Relaxed surfaces of Pd2GaSn3 (R-3m)

Miller indices refer to the conventional cell with roughly a = 4.5 Å, c = 44.1 Å. A slab's termination, or an adsorbate's site, needn't be the most stable one. Unless it was free, the lattice is the bulk crystal's, which may come from another functional.

A (0001) slab (2 Ga, 4 Pd and 6 Sn atoms), relaxed in r2SCAN:
12
Lattice="4.4785 0 0 -2.2393 3.8785 0 0 0 27.1238" pbc="T T F"
Sn 0 0 7.233
Pd 0 2.586 8.281
Sn 2.239 1.293 9.051
Ga 0 2.586 10.891
Pd 2.239 1.293 11.732
Sn 0 0 12.582
Sn 2.239 1.293 14.541
Pd 0 0 15.392
Ga 0 2.586 16.233
Sn 0 0 18.072
Pd 0 2.586 18.843
Sn 2.239 1.293 19.89

A (10-14) slab (6 Ga, 12 Pd and 18 Sn atoms), relaxed in r2SCAN:
36
Lattice="4.4785 0 0 0 15.581 0 0 0 23.4705" pbc="T T F"
Sn 0 5.269 7.096
Sn 2.239 1.298 7.219
Sn 0 13.098 7.195
Ga 2.239 9.154 7.458
Pd 0 2.602 8.089
Pd 2.239 6.586 8.109
Pd 0 10.454 8.16
Pd 2.239 14.383 8.174
Ga 0 0.039 8.904
Sn 2.239 3.951 8.908
Sn 0 7.894 8.966
Sn 2.239 11.742 8.973
Sn 0 2.492 10.796
Sn 2.239 6.543 10.829
Ga 0 10.415 10.791
Sn 2.239 14.399 10.828
Pd 2.239 3.835 11.691
Pd 2.239 11.699 11.688
Pd 0 0.021 11.783
Pd 0 7.884 11.779
Sn 0 5.176 12.642
Sn 0 12.901 12.642
Ga 2.239 1.304 12.679
Sn 2.239 9.227 12.675
Sn 2.239 3.825 14.505
Sn 0 15.558 14.498
Sn 0 7.768 14.563
Ga 2.239 11.68 14.567
Pd 2.239 1.265 15.31
Pd 0 12.917 15.297
Pd 0 5.133 15.361
Pd 2.239 9.117 15.382
Ga 0 2.566 16.013
Sn 0 10.421 16.252
Sn 2.239 14.202 16.276
Sn 2.239 6.45 16.374

A (10-17) slab (8 Ga, 16 Pd and 24 Sn atoms), relaxed in r2SCAN:
48
Lattice="4.4785 0 0 -2.2393 17.2605 0 0 0 27.7722" pbc="T T F"
Sn 0.002 16.345 7.178
Pd 0.003 0.449 7.896
Sn 2.242 12.612 7.929
Sn 2.242 2.056 8.275
Pd 0.002 14.089 8.638
Ga -0.001 8.839 9.018
Ga 2.239 15.426 9.09
Sn 2.239 4.914 9.299
Pd 2.24 10.256 9.499
Sn 0 11.678 9.95
Pd -0.001 6.404 10.095
Sn 0.002 1.113 10.435
Sn 2.238 7.893 10.748
Pd 2.241 2.553 11.089
Sn 0 14.746 11.208
Sn 0.001 4.094 11.538
Pd 2.24 16.114 11.863
Ga 2.238 10.814 12.05
Ga 2.241 0.285 12.481
Pd -0.001 12.3 12.595
Sn -0.001 7.033 12.802
Sn 2.239 13.677 13.282
Pd 2.238 8.533 13.493
Sn 2.241 3.151 13.739
Sn -0.002 10.042 14.034
Pd 0.001 4.66 14.28
Sn 2.239 16.777 14.49
Sn 2.24 6.161 14.97
Pd 2.24 0.894 15.177
Ga -0.002 12.908 15.291
Ga 0.001 2.38 15.722
Pd 2.239 14.34 15.91
Sn 2.238 9.099 16.234
Sn 0 15.708 16.564
Pd -0.002 10.64 16.683
Sn 0.002 5.301 17.025
Sn 2.237 12.081 17.337
Pd 2.24 6.789 17.677
Sn 2.239 1.516 17.822
Pd 0 2.937 18.273
Sn 0 8.279 18.473
Ga 2.239 15.028 18.682
Ga 2.24 4.354 18.754
Pd -0.002 16.364 19.134
Sn -0.003 11.137 19.497
Sn -0.002 0.581 19.843
Pd 2.237 12.745 19.876
Sn -0.002 14.108 20.594

A (1 0 -1 10) slab (8 Ga, 16 Pd and 24 Sn atoms), relaxed in r2SCAN:
48
Lattice="4.4785 0 0 0 19.5746 0 0 0 25.244" pbc="T T F"
Sn 2.239 1.596 7.286
Ga 0 11.718 7.594
Pd 0 3.069 7.766
Sn 2.239 4.711 7.83
Pd 2.239 13.157 7.907
Sn 0 14.67 7.991
Sn 2.239 7.76 8.362
Sn 0 17.619 8.531
Pd 0 9.371 8.92
Pd 2.239 19.126 9.018
Ga 0 1.049 9.332
Sn 2.239 10.914 9.312
Sn 0 4.187 10.147
Ga 2.239 14.112 10.225
Pd 2.239 5.735 10.505
Pd 0 15.613 10.612
Sn 0 7.313 10.694
Sn 2.239 17.088 10.853
Sn 2.239 0.673 11.471
Sn 0 10.412 11.5
Pd 0 2.137 11.878
Pd 2.239 11.985 11.918
Ga 2.239 3.652 12.194
Sn 0 13.529 12.231
Sn 2.239 6.77 13.013
Ga 0 16.648 13.05
Pd 0 8.315 13.326
Pd 2.239 18.163 13.366
Sn 2.239 9.888 13.744
Sn 0 0.052 13.773
Sn 0 3.212 14.391
Pd 2.239 4.687 14.632
Sn 2.239 12.987 14.55
Pd 0 14.564 14.739
Ga 0 6.188 15.019
Sn 2.239 16.112 15.097
Sn 0 9.386 15.932
Ga 2.239 19.25 15.912
Pd 0 1.173 16.226
Pd 2.239 10.929 16.324
Sn 2.239 2.681 16.713
Sn 0 12.539 16.882
Sn 2.239 5.63 17.253
Pd 0 7.143 17.337
Sn 0 15.589 17.414
Pd 2.239 17.231 17.478
Ga 2.239 8.582 17.65
Sn 0 18.704 17.958
